Relaxed crystal structures

RbLuBeF6 (P21/m), relaxed in r2SCAN:
{"group": "P2_1/m", "cell": {"a": 6.406, "b": 5.751, "c": 7.113, "beta": 113.95}, "sites": [["Rb", "2e", 0.0832, 0.25, 0.2161], ["Lu", "2e", 0.3927, 0.25, 0.8224], ["Be", "2e", 0.7683, 0.25, 0.5359], ["F", "2e", 0.5735, 0.25, 0.6087], ["F", "2e", 1.0001, 0.25, 0.7286], ["F", "4f", 0.2431, 0.5328, 0.5973], ["F", "4f", 0.3237, 0.5012, 0.0289]]}

RbPbF3 (Pnma), relaxed in r2SCAN:
{"group": "Pnma", "cell": {"a": 6.766, "b": 9.35, "c": 6.582}, "sites": [["Rb", "4c", 0.0479, 0.25, 0.9849], ["Pb", "4b", 0, 0, 0.5], ["F", "4c", 0.4591, 0.25, 0.0989], ["F", "8d", 0.2911, 0.0534, 0.7065]]}

RbBiF4 (P21/m), relaxed in r2SCAN:
{"group": "P2_1/m", "cell": {"a": 6.362, "b": 3.729, "c": 8.157, "beta": 87.69}, "sites": [["Bi", "2e", 0.2396, 0.25, 0.1158], ["Rb", "2e", 0.7589, 0.25, 0.3963], ["F", "2e", 0.8627, 0.25, 0.0683], ["F", "2e", 0.5099, 0.25, 0.8765], ["F", "2e", 0.3399, 0.25, 0.3707], ["F", "2e", 0.927, 0.25, 0.7427]]}

RbPbBiF6 (P-6), relaxed in r2SCAN:
{"group": "P-6", "cell": {"a": 6.616, "c": 3.707}, "sites": [["Bi", "1a", 0, 0, 0], ["Pb", "1f", "2/3", "1/3", 0.5], ["Rb", "1d", "1/3", "2/3", 0.5], ["F", "3k", 0.2359, 0.0054, 0.5], ["F", "3j", 0.3905, 0.3486, 0]]}

RbPbBiF6 (Imm2), relaxed in r2SCAN:
{"group": "Imm2", "cell": {"a": 4.12, "b": 6.225, "c": 12.266}, "sites": [["Bi", "2a", 0, 0, 0], ["Pb", "2a", 0, 0, 0.3301], ["Rb", "2a", 0, 0, 0.665], ["F", "4d", 0, 0.2071, 0.1518], ["F", "4d", 0, 0.2927, 0.4918], ["F", "4d", 0, 0.2616, 0.8494]]}

RbPbBiF6 (Cmcm), relaxed in r2SCAN:
{"group": "Cmcm", "cell": {"a": 6.371, "b": 17.069, "c": 5.786}, "sites": [["Bi", "4c", 0, 0.0825, 0.25], ["Rb", "4c", 0, 0.4166, 0.25], ["Pb", "4c", 0, 0.7539, 0.25], ["F", "8e", 0.2025, 0, 0], ["F", "16h", 0.211, 0.1665, 0.0162]]}

RbBaBiF6 (Imm2), relaxed in r2SCAN:
{"group": "Imm2", "cell": {"a": 4.207, "b": 6.259, "c": 12.579}, "sites": [["Bi", "2a", 0, 0, 0], ["Ba", "2a", 0, 0, 0.3318], ["Rb", "2a", 0, 0, 0.6634], ["F", "4d", 0, 0.212, 0.1449], ["F", "4d", 0, 0.2942, 0.4925], ["F", "4d", 0, 0.2483, 0.8504]]}

RbPbBiF6 (I4mm), relaxed in r2SCAN:
{"group": "I4mm", "cell": {"a": 4.042, "c": 19.468}, "sites": [["Bi", "2a", 0, 0, 0], ["Pb", "2a", 0, 0, 0.67], ["Rb", "2a", 0, 0, 0.3309], ["F", "4b", 0, 0.5, 0.0682], ["F", "4b", 0, 0.5, 0.2333], ["F", "4b", 0, 0.5, 0.4349]]}

RbPb2F5 (Cccm), relaxed in r2SCAN:
{"group": "Cccm", "cell": {"a": 5.885, "b": 18.775, "c": 5.965}, "sites": [["Pb", "8l", 0.2309, 0.0877, 0], ["Rb", "4f", 0.25, 0.75, 0], ["F", "4a", 0, 0, 0.25], ["F", "8h", 0, 0.1517, 0.25], ["F", "8h", 0, 0.3553, 0.25]]}

RbBaBiF6 (P-6), relaxed in r2SCAN:
{"group": "P-6", "cell": {"a": 6.718, "c": 3.775}, "sites": [["Bi", "1a", 0, 0, 0], ["Ba", "1f", "2/3", "1/3", 0.5], ["Rb", "1d", "1/3", "2/3", 0.5], ["F", "3k", 0.2283, -0.0019, 0.5], ["F", "3j", 0.3782, 0.3429, 0]]}

RbBaBiF6 (P3), relaxed in r2SCAN:
{"group": "P3", "cell": {"a": 6.641, "c": 4.059}, "sites": [["Bi", "1a", 0, 0, 0], ["Ba", "1c", "2/3", "1/3", 0.6018], ["Rb", "1b", "1/3", "2/3", 0.1794], ["F", "3d", 0.2151, -0.0606, 0.6386], ["F", "3d", 0.3878, 0.2919, 0.1009]]}

CsRbPb2F6 (Pmc21), relaxed in r2SCAN:
{"group": "Pmc2_1", "cell": {"a": 9.443, "b": 6.908, "c": 6.546}, "sites": [["Rb", "2a", 0, 0.7411, 0.045], ["Cs", "2b", 0.5, 0.7394, 0.9962], ["Pb", "4c", 0.2424, 0.2461, 0.0175], ["F", "2a", 0, 0.839, 0.4775], ["F", "2b", 0.5, 0.6913, 0.4681], ["F", "4c", 0.1924, 0.4986, 0.3015], ["F", "4c", 0.2643, 0.0778, 0.7141]]}

RbBaBiF6 (Cm), relaxed in r2SCAN:
{"group": "Cm", "cell": {"a": 13.24, "b": 6.223, "c": 4.291, "beta": 108.27}, "sites": [["Rb", "2a", 0, 0, 0], ["Ba", "2a", 0.333, 0, 0.3387], ["Bi", "2a", 0.6642, 0, 0.6285], ["F", "4b", 0.0187, 0.2861, 0.519], ["F", "4b", 0.1718, 0.2918, 0.2049], ["F", "4b", 0.3132, 0.2494, 0.8207]]}

RbPbF3 (Pnma), relaxed in LDA:
{"group": "Pnma", "cell": {"a": 6.64, "b": 9.1, "c": 6.409}, "sites": [["Rb", "4c", 0.0535, 0.25, 0.9811], ["Pb", "4b", 0, 0, 0.5], ["F", "4c", 0.453, 0.25, 0.1099], ["F", "8d", 0.292, 0.0587, 0.7047]]}

RbPbF3 (R3c), relaxed in LDA:
{"group": "R3c", "cell": {"a": 6.631, "c": 14.959}, "sites": [["Rb", "6a", 0, 0, 0.275], ["Pb", "6a", 0, 0, 0.0216], ["F", "18b", 0.4309, 0.051, 0.2533]]}
